Relaxed structures: P21/c Ag2SiS3(001) on P21/c ZrO2(11-1)

2 cells of Ag2SiS3(001) on 2 of ZrO2(11-1), with [010] along [101]; the film is strained by +2.8% and −0.7% in the plane and −1.4% along its normal. The learned potential PET-MAD placed the film on the substrate, for up to three pairs of terminations. DFT then relaxed up to 6 Å on each side of the interface, with the rest of the substrate held and the rest of the film rigid, and the same atoms of each slab alone.

The interface (32 Ag, 96 O, 48 S, 16 Si and 48 Zr atoms), relaxed in r2SCAN+rVV10:
240
Lattice="6.7735 0 0 -0.2732 13.1328 0 0 0 56" pbc="T T F"
O 4.405 2.139 7.544
O 0.881 8.705 7.544
O 1.409 1.271 7.992
O 4.66 7.837 7.992
O 6.147 4.508 8.08
O 2.624 11.074 8.08
Zr 6.158 2.23 8.435
Zr 2.635 8.797 8.435
O 6.006 0.114 8.472
O 2.483 6.681 8.472
O 3.123 4.295 8.693
Zr 4.511 5.889 8.711
O 6.373 10.862 8.693
Zr 0.987 12.456 8.711
Zr 3.013 2.236 8.975
Zr 1.161 5.181 8.99
Zr 6.263 8.803 8.975
Zr 4.411 11.747 8.99
O 3.235 0.074 9.506
O 6.485 6.64 9.506
O 1.008 3.197 9.689
O 4.258 9.763 9.689
O 4.978 2.363 10.041
O 1.455 8.929 10.041
O 4.263 6.176 10.68
O 0.74 12.743 10.68
O 1.466 5.456 11.072
O 4.716 12.023 11.072
O 2.77 2.034 11.266
O 6.02 8.6 11.266
Zr 6.24 6.392 11.611
Zr 2.717 12.959 11.611
Zr 1.247 3.399 11.847
O 6.053 4.342 11.759
Zr 4.497 9.965 11.847
O 2.53 10.908 11.759
Zr 4.729 2.778 12.034
Zr 1.206 9.344 12.034
O 6.696 1.851 12.163
O 3.173 8.418 12.163
Zr 2.964 6.395 12.305
Zr 6.215 12.961 12.305
O 3.222 4.189 12.627
O 6.472 10.755 12.627
O 4.497 0.752 12.81
O 0.974 7.318 12.81
O 4.926 6.53 13.187
O 1.403 13.096 13.187
O 1.028 3.821 13.872
O 4.278 10.387 13.872
O 4.98 3.032 14.249
O 1.457 9.599 14.249
O 2.736 6.17 14.439
O 5.986 12.737 14.439
Zr 2.99 3.955 14.771
Zr 6.24 10.522 14.771
O 2.789 1.919 14.926
O 6.039 8.486 14.926
Zr 4.752 1.017 15.034
Zr 1.229 7.583 15.034
Zr 1.475 0.35 15.192
Zr 4.726 6.917 15.192
O -0.085 6.014 15.3
O 3.165 12.581 15.3
Zr 6.487 3.979 15.455
Zr 2.964 10.545 15.455
O -0.032 1.763 15.787
O 3.218 8.33 15.787
O 4.497 4.901 15.977
O 0.974 11.468 15.977
O 1.676 4.113 16.354
O 4.926 10.679 16.354
O 4.551 1.404 17.038
O 1.028 7.971 17.038
O 1.73 0.616 17.416
O 4.98 7.182 17.416
O 6.259 3.754 17.606
O 2.736 10.32 17.606
Zr 6.514 1.538 17.937
Zr 2.99 8.105 17.937
O 2.789 6.069 18.093
O 6.039 12.636 18.093
Zr 4.752 5.167 18.201
Zr 1.229 11.733 18.201
Zr 1.475 4.5 18.359
Zr 4.726 11.067 18.359
O 3.438 3.598 18.466
O -0.085 10.164 18.466
Zr 3.237 1.562 18.622
Zr 6.487 8.128 18.622
O -0.032 5.913 18.953
O 3.218 12.479 18.953
O 1.247 2.485 19.143
O 4.497 9.051 19.143
O 5.2 1.696 19.521
O 1.676 8.263 19.521
O 4.551 5.554 20.205
O 1.028 12.12 20.205
O 1.725 4.779 20.592
O 4.957 11.337 20.573
O 3.007 1.337 20.769
O 6.258 7.895 20.773
Zr 6.507 5.688 21.102
Zr 2.987 12.265 21.08
O 6.304 3.67 21.256
O 2.771 10.234 21.263
Zr 1.498 2.749 21.372
Zr 4.734 9.303 21.356
Zr 1.459 8.676 21.53
O 0.174 1.183 21.6
Zr 4.99 2.106 21.55
O 3.414 7.736 21.612
Zr 3.255 5.689 21.794
Zr 6.462 12.282 21.758
O 3.481 3.489 22.127
O -0.08 10.06 22.109
O 4.756 0.066 22.319
O 1.245 6.619 22.34
O 1.655 12.517 22.648
O 5.234 5.928 22.74
O 1.262 3.114 23.372
O 4.503 9.62 23.366
O 5.271 2.263 23.726
O 1.657 8.888 23.692
O 3.016 5.438 23.905
O 6.23 12.025 23.864
Zr 6.46 9.847 24.318
Zr 3.273 3.26 24.38
Zr 1.547 6.883 24.409
Zr 5.054 0.314 24.462
Zr 1.477 12.754 24.606
O 3.132 1.19 24.695
O 3.451 11.876 24.668
Zr 4.956 6.176 24.752
O 6.366 7.791 24.754
Zr 0.132 3.286 25.042
O 0.249 5.405 24.994
Zr 3.261 9.817 24.962
O 0.172 0.989 25.332
O 4.873 4.199 25.349
O 3.318 7.606 25.25
O 1.263 10.832 25.285
O 1.95 3.419 25.816
O 5.087 9.957 25.847
Ag 6.508 8.043 27.274
S 4.284 12.734 27.48
Ag 0.201 0.33 27.569
S 4.91 6.232 27.723
S 1.418 9.76 27.762
Ag 5.767 10.725 27.994
S 0.127 3.05 28.186
Ag 0.457 5.501 28.532
S 3.746 2.767 28.863
Si 3.924 0.628 29.191
S 1.776 0.293 29.496
Si 1.686 2.499 29.475
Si 4.233 7.054 29.534
Si 2.096 9.034 29.596
S 4.261 9.223 29.695
S 2.073 6.867 29.793
Ag 5.523 3.786 30.563
Ag 6.349 11.663 30.725
S 4.793 0.075 31.047
S 5.154 6.208 31.203
S 1.323 3.388 31.335
S 1.182 9.925 31.276
Ag 6.707 1.444 32.301
Ag 6.57 8.011 32.301
Ag 3.233 4.832 32.374
Ag 3.096 11.398 32.374
S 4.771 2.895 33.385
S 4.635 9.461 33.385
S 1.643 6.545 33.456
S 1.507 13.111 33.456
Ag 2.348 2.386 33.956
Ag 2.212 8.952 33.956
S 5.271 6.034 34.908
S 5.134 12.601 34.908
Si 5.388 3.872 35.134
Si 5.252 10.439 35.134
Si 0.66 5.932 35.196
Si 0.524 12.498 35.196
S 0.777 3.77 35.421
S 0.64 10.336 35.421
Ag 3.836 0.852 36.372
Ag 3.7 7.418 36.372
S 1.415 0.345 36.943
S 4.403 3.258 36.871
S 1.279 6.911 36.943
S 4.267 9.824 36.871
Ag 6.252 1.803 38.032
Ag 2.809 4.967 37.957
Ag 6.115 8.369 38.032
Ag 2.672 11.534 37.957
S 4.669 6.429 39.093
S 4.532 12.995 39.093
S 1.025 3.499 39.153
S 0.888 10.066 39.153
Ag 0.319 5.882 39.6
Ag 0.183 12.449 39.6
S 4.196 3.017 40.589
S 4.059 9.583 40.589
Si 4.137 0.857 40.822
Si 4 7.423 40.822
Si 2.039 2.865 40.872
Si 1.902 9.432 40.872
S 1.979 0.706 41.104
S 1.842 7.273 41.104
Ag 5.715 4.412 42.09
Ag 5.578 10.979 42.09
S 5.147 0.226 42.545
S 5.011 6.793 42.545
S 1.367 3.862 42.597
S 1.231 10.428 42.597
Ag 6.696 1.931 43.666
Ag 3.223 5.318 43.739
Ag 6.56 8.497 43.666
Ag 3.086 11.884 43.739
S 1.768 0.438 44.804
S 4.763 3.384 44.808
S 1.631 7.005 44.804
S 4.627 9.95 44.808
Ag 2.326 2.86 45.178
Ag 2.19 9.427 45.178
S 5.343 6.498 46.343
S 5.207 13.065 46.343
Si 5.428 4.341 46.563
Si 0.726 6.363 46.586
Si 5.291 10.908 46.563
Si 0.59 12.93 46.586
S 0.814 4.183 46.731
S 0.678 10.75 46.731
Ag 3.741 1.502 47.468
Ag 3.605 8.068 47.468
S 1.536 0.654 48.376
S 4.611 3.671 48.368
S 1.4 7.22 48.376
S 4.475 10.238 48.368
Ag 2.943 5.365 48.468
Ag 2.807 11.931 48.468

The strained slab of P21/c Ag2SiS3(001) alone (32 Ag, 48 S and 16 Si atoms), relaxed in r2SCAN+rVV10:
96
Lattice="6.7735 0 0 -0.2732 13.1328 0 0 0 34.56" pbc="T T F"
Ag 6.421 1.404 6.798
Ag 6.284 7.969 6.798
S 1.258 3.155 6.924
S 4.737 6.118 6.933
S 1.12 9.721 6.923
S 4.6 12.685 6.933
Ag 0.192 5.259 7.744
Ag 0.056 11.826 7.744
S 4.255 2.619 8.578
S 4.118 9.186 8.576
Si 4.206 0.438 8.716
Si 2.085 2.463 8.724
Si 4.069 7.005 8.716
Si 1.948 9.03 8.724
S 2.042 0.3 8.947
S 1.905 6.866 8.947
Ag 5.727 3.972 10.147
Ag 5.59 10.538 10.146
S 1.384 3.414 10.476
S 5.01 6.361 10.483
S 1.248 9.981 10.475
S 4.875 12.927 10.483
Ag 6.702 1.478 11.577
Ag 6.565 8.044 11.577
Ag 3.228 4.865 11.65
Ag 3.091 11.432 11.65
S 1.775 0.012 12.732
S 4.766 2.929 12.662
S 1.638 6.578 12.732
S 4.63 9.495 12.662
Ag 2.343 2.419 13.232
Ag 2.207 8.986 13.232
S 5.266 6.068 14.185
S 5.129 12.634 14.185
Si 5.383 3.906 14.41
Si 5.247 10.472 14.41
Si 0.655 5.965 14.472
Si 0.519 12.532 14.472
S 0.772 3.803 14.698
S 0.635 10.37 14.698
Ag 3.832 0.885 15.649
Ag 3.695 7.452 15.649
S 4.398 3.291 16.147
S 4.262 9.858 16.147
S 1.41 0.378 16.219
S 1.274 6.945 16.219
Ag 2.804 5.001 17.233
Ag 2.667 11.567 17.233
Ag 6.247 1.836 17.308
Ag 6.11 8.402 17.308
S 1.02 3.533 18.43
S 4.664 6.463 18.369
S 0.883 10.099 18.43
S 4.527 13.029 18.369
Ag 0.314 5.916 18.877
Ag 0.178 12.482 18.877
S 4.191 3.05 19.865
S 4.054 9.617 19.865
Si 4.132 0.891 20.098
Si 2.034 2.899 20.149
Si 3.995 7.457 20.098
Si 1.897 9.465 20.149
S 1.974 0.74 20.381
S 1.837 7.306 20.381
Ag 5.71 4.446 21.366
Ag 5.573 11.012 21.366
S 5.142 0.26 21.821
S 5.006 6.826 21.821
S 1.363 3.895 21.874
S 1.226 10.462 21.874
Ag 6.691 1.964 22.942
Ag 6.555 8.53 22.942
Ag 3.218 5.352 23.015
Ag 3.081 11.918 23.015
S 1.763 0.472 24.08
S 4.758 3.418 24.084
S 1.626 7.038 24.08
S 4.622 9.984 24.084
Ag 2.321 2.894 24.454
Ag 2.185 9.46 24.454
S 5.338 6.532 25.619
S 5.202 13.098 25.619
Si 5.423 4.375 25.84
Si 5.286 10.941 25.84
Si 0.721 6.397 25.862
Si 0.585 12.963 25.862
S 0.809 4.217 26.007
S 0.673 10.783 26.007
Ag 3.737 1.535 26.744
Ag 3.6 8.101 26.744
S 4.606 3.705 27.645
S 4.47 10.271 27.645
S 1.531 0.687 27.653
Ag 2.938 5.398 27.744
S 1.395 7.253 27.653
Ag 2.802 11.965 27.744

The interface (32 Ag, 96 O, 48 S, 16 Si and 48 Zr atoms), relaxed in r2SCAN+rVV10:
240
Lattice="6.7735 0 0 -0.2732 13.1328 0 0 0 56" pbc="T T F"
O 4.405 2.139 7.334
O 0.881 8.705 7.334
O 1.409 1.271 7.782
O 4.66 7.837 7.782
O 6.147 4.508 7.869
O 2.624 11.074 7.869
Zr 6.158 2.23 8.225
Zr 2.635 8.797 8.225
O 6.006 0.114 8.262
O 2.483 6.681 8.262
O 3.123 4.295 8.482
Zr 4.511 5.889 8.501
O 6.373 10.862 8.482
Zr 0.987 12.456 8.501
Zr 3.013 2.236 8.765
Zr 1.161 5.181 8.78
Zr 6.263 8.803 8.765
Zr 4.411 11.747 8.78
O 3.235 0.074 9.296
O 6.485 6.64 9.296
O 1.008 3.197 9.479
O 4.258 9.763 9.479
O 4.978 2.363 9.831
O 1.455 8.929 9.831
O 4.263 6.176 10.47
O 0.74 12.743 10.47
O 1.466 5.456 10.862
O 4.716 12.023 10.862
O 2.77 2.034 11.056
O 6.02 8.6 11.056
Zr 6.24 6.392 11.401
Zr 2.717 12.959 11.401
O 6.053 4.342 11.549
O 2.53 10.908 11.549
Zr 1.247 3.399 11.637
Zr 4.497 9.965 11.637
Zr 4.729 2.778 11.823
Zr 1.206 9.344 11.823
O 6.696 1.851 11.953
O 3.173 8.418 11.953
Zr 2.964 6.395 12.094
Zr 6.215 12.961 12.094
O 3.222 4.189 12.417
O 6.472 10.755 12.417
O 4.497 0.752 12.6
O 0.974 7.318 12.6
O 4.926 6.53 12.977
O 1.403 13.096 12.977
O 1.028 3.821 13.661
O 4.278 10.387 13.661
O 4.98 3.032 14.039
O 1.457 9.599 14.039
O 2.736 6.17 14.229
O 5.986 12.737 14.229
Zr 2.99 3.955 14.56
Zr 6.24 10.522 14.56
O 2.789 1.919 14.716
O 6.039 8.486 14.716
Zr 4.752 1.017 14.824
Zr 1.229 7.583 14.824
Zr 1.475 0.35 14.982
Zr 4.726 6.917 14.982
O -0.085 6.014 15.089
O 3.165 12.581 15.089
Zr 6.487 3.979 15.245
Zr 2.964 10.545 15.245
O -0.032 1.763 15.576
O 3.218 8.33 15.576
O 4.497 4.901 15.766
O 0.974 11.468 15.766
O 1.676 4.113 16.144
O 4.926 10.679 16.144
O 4.551 1.404 16.828
O 1.028 7.971 16.828
O 1.73 0.616 17.206
O 4.98 7.182 17.206
O 6.259 3.754 17.396
O 2.736 10.32 17.396
Zr 6.514 1.538 17.727
Zr 2.99 8.105 17.727
O 2.789 6.069 17.883
O 6.039 12.636 17.883
Zr 4.752 5.167 17.991
Zr 1.229 11.733 17.991
Zr 1.475 4.5 18.149
Zr 4.726 11.067 18.149
O 3.438 3.598 18.256
O -0.085 10.164 18.256
Zr 3.237 1.562 18.412
Zr 6.487 8.128 18.412
O -0.032 5.913 18.743
O 3.218 12.479 18.743
O 1.247 2.485 18.933
O 4.497 9.051 18.933
O 5.2 1.696 19.311
O 1.676 8.263 19.311
O 4.551 5.554 19.995
O 1.028 12.12 19.995
O 1.717 4.782 20.378
O 4.961 11.345 20.364
O 3.005 1.331 20.566
O 6.255 7.888 20.56
Zr 6.508 5.686 20.883
Zr 2.982 12.259 20.879
O 6.295 3.664 21.022
O 2.768 10.231 21.023
Zr 4.74 9.306 21.125
Zr 1.486 2.746 21.169
Zr 4.984 2.112 21.329
Zr 1.454 8.68 21.325
O 0.174 1.177 21.417
O 3.421 7.738 21.415
Zr 3.238 5.695 21.577
Zr 6.482 12.261 21.565
O 3.459 3.49 21.909
O -0.075 10.057 21.888
O 4.766 0.06 22.114
O 1.235 6.62 22.13
O 5.221 5.897 22.52
O 1.678 12.475 22.492
O 4.499 9.705 23.112
O 1.228 3.156 23.16
O 5.234 2.316 23.499
O 1.661 8.898 23.473
O 2.992 5.446 23.689
O 6.246 12.006 23.672
Zr 6.446 9.838 24.144
Zr 5.055 0.32 24.199
Zr 3.241 3.275 24.15
Zr 1.526 6.891 24.207
O 3.109 1.211 24.409
Zr 4.966 6.196 24.496
O 6.342 7.785 24.453
Zr 1.453 12.776 24.471
O 3.45 11.938 24.611
Zr 3.28 9.829 24.695
Zr 0.044 3.237 24.82
O 0.235 5.402 24.809
O 3.339 7.631 25.009
O 0.102 1.005 25.069
O 4.822 4.231 25.157
O 1.277 10.787 25.171
O 1.898 3.344 25.612
O 5.057 9.992 25.59
Ag 1.568 4.586 27.5
Ag 1.238 11.033 27.606
S 3.081 12.66 27.633
S 3.416 6.115 27.848
S 6.267 3.087 27.862
Ag 4.802 10.977 27.918
S 6.446 9.188 27.961
Ag 5.695 5.393 28.679
S 2.784 2.522 29.251
Si 2.701 0.359 29.477
Si 0.612 2.345 29.504
S 0.546 0.189 29.602
S 2.761 9.04 29.606
Si 2.76 6.862 29.677
Si 0.6 8.841 29.797
S 0.613 6.687 30.077
Ag 4.321 3.735 30.865
Ag 4.286 10.594 30.922
S 3.409 12.898 31.237
S 0.013 3.267 31.307
S 3.77 6.154 31.369
S -0.144 9.903 31.443
Ag 5.355 1.359 32.44
Ag 5.218 7.926 32.44
Ag 1.881 4.747 32.513
Ag 1.745 11.313 32.513
S 3.42 2.81 33.525
S 3.283 9.376 33.525
S 0.292 6.46 33.595
S 0.155 13.026 33.595
Ag 0.996 2.301 34.095
Ag 0.86 8.867 34.095
S 3.919 5.949 35.048
S 3.783 12.516 35.048
Si 4.037 3.787 35.273
Si 6.082 5.847 35.335
Si 3.9 10.354 35.273
Si 5.946 12.413 35.335
S 6.199 3.684 35.561
S 6.062 10.251 35.561
Ag 2.485 0.766 36.511
Ag 2.348 7.333 36.511
S 3.051 3.172 37.01
S 2.915 9.739 37.01
S 0.063 0.259 37.082
S -0.073 6.826 37.082
Ag 1.457 4.882 38.096
Ag 1.32 11.449 38.096
Ag 4.9 1.717 38.171
Ag 4.763 8.284 38.171
S 3.317 6.344 39.232
S 3.18 12.91 39.232
S 6.446 3.414 39.293
S 6.31 9.98 39.293
Ag 5.741 5.797 39.74
Ag 5.604 12.363 39.74
S 2.844 2.932 40.728
S 2.707 9.498 40.728
Si 2.785 0.772 40.961
Si 0.687 2.78 41.012
Si 2.648 7.338 40.961
Si 0.551 9.346 41.012
S 0.627 0.621 41.244
S 0.49 7.187 41.244
Ag 4.363 4.327 42.229
Ag 4.227 10.893 42.229
S 3.796 0.141 42.684
S 0.016 3.776 42.737
S 3.659 6.707 42.684
S -0.121 10.343 42.737
Ag 5.345 1.845 43.805
Ag 5.208 8.412 43.805
Ag 1.871 5.233 43.878
Ag 1.735 11.799 43.878
S 3.416 3.268 44.89
S 3.279 9.834 44.89
S 0.4 0.357 45.001
S 0.264 6.923 45.001
Ag 0.982 2.788 45.309
Ag 0.845 9.354 45.309
S 3.911 6.34 46.467
S 3.775 12.906 46.467
Si 4.056 4.19 46.667
Si 6.075 6.262 46.75
Si 3.919 10.756 46.667
Si 5.939 12.828 46.75
S 6.234 4.101 46.853
S 6.097 10.668 46.853
Ag 2.255 1.313 47.613
Ag 2.119 7.879 47.613
S 3.156 3.519 48.437
S 3.02 10.085 48.437
S 0.084 0.476 48.579
Ag 5.059 2.046 48.648
S -0.052 7.042 48.579
Ag 4.922 8.612 48.648

The strained slab of P21/c Ag2SiS3(001) alone (32 Ag, 48 S and 16 Si atoms), relaxed in r2SCAN+rVV10:
96
Lattice="6.7735 0 0 -0.2732 13.1328 0 0 0 34.56" pbc="T T F"
Ag 1.593 4.527 6.747
Ag 1.458 11.094 6.747
S 3.376 6.118 6.881
S 3.241 12.685 6.881
S 6.521 2.978 6.977
S 6.385 9.547 6.978
Ag 5.534 5.17 7.722
Ag 5.402 11.741 7.726
S 2.864 2.498 8.589
S 2.728 9.066 8.588
Si 2.802 0.325 8.696
Si 2.663 6.892 8.695
Si 0.685 2.359 8.752
Si 0.549 8.925 8.751
S 0.63 0.198 8.959
S 0.491 6.764 8.956
Ag 4.344 3.855 10.145
Ag 4.207 10.42 10.145
S -0.001 3.303 10.509
S 3.62 6.24 10.451
S -0.136 9.869 10.509
S 3.486 12.806 10.452
Ag 5.322 1.352 11.579
Ag 5.185 7.919 11.579
Ag 1.849 4.74 11.652
Ag 1.712 11.306 11.652
S 3.387 2.803 12.664
S 0.259 6.453 12.734
S 3.25 9.37 12.664
S 0.122 13.019 12.734
Ag 0.963 2.294 13.234
Ag 0.827 8.86 13.234
S 3.886 5.942 14.187
S 3.75 12.509 14.187
Si 4.004 3.78 14.412
Si 3.867 10.347 14.412
Si 6.049 5.84 14.474
Si 5.913 12.406 14.474
S 6.166 3.678 14.7
S 6.03 10.244 14.7
Ag 2.452 0.76 15.651
Ag 2.315 7.326 15.651
S 3.019 3.166 16.149
S 2.882 9.732 16.149
S 0.031 0.253 16.221
S -0.106 6.819 16.221
Ag 1.424 4.875 17.235
Ag 1.288 11.442 17.235
Ag 4.867 1.711 17.31
Ag 4.731 8.277 17.31
S 6.413 3.407 18.432
S 3.284 6.337 18.371
S 6.277 9.974 18.432
S 3.147 12.903 18.371
Ag 5.708 5.79 18.879
Ag 5.572 12.357 18.879
S 2.811 2.925 19.867
S 2.675 9.491 19.867
Si 2.752 0.765 20.1
Si 2.616 7.331 20.1
Si 0.654 2.773 20.151
Si 0.518 9.339 20.151
S 0.594 0.614 20.383
S 0.457 7.181 20.383
Ag 4.33 4.32 21.368
Ag 4.194 10.887 21.368
S 3.763 0.134 21.823
S 3.626 6.701 21.823
S -0.017 3.77 21.876
S -0.154 10.336 21.876
Ag 5.312 1.838 22.944
Ag 5.175 8.405 22.944
Ag 1.838 5.226 23.017
Ag 1.702 11.793 23.017
S 3.383 3.261 24.029
S 3.247 9.827 24.029
S 0.368 0.35 24.14
S 0.231 6.916 24.14
Ag 0.949 2.781 24.448
Ag 0.812 9.347 24.448
S 3.879 6.333 25.606
S 3.742 12.899 25.606
Si 4.023 4.183 25.806
Si 3.886 10.749 25.806
Si 6.043 6.255 25.889
Si 5.906 12.821 25.889
S 6.201 4.094 25.992
S 6.064 10.661 25.992
Ag 2.223 1.306 26.752
Ag 2.086 7.872 26.752
S 3.124 3.512 27.576
S 2.987 10.078 27.576
S 0.051 0.469 27.718
S -0.085 7.036 27.718
Ag 5.026 2.039 27.787
Ag 4.889 8.605 27.787
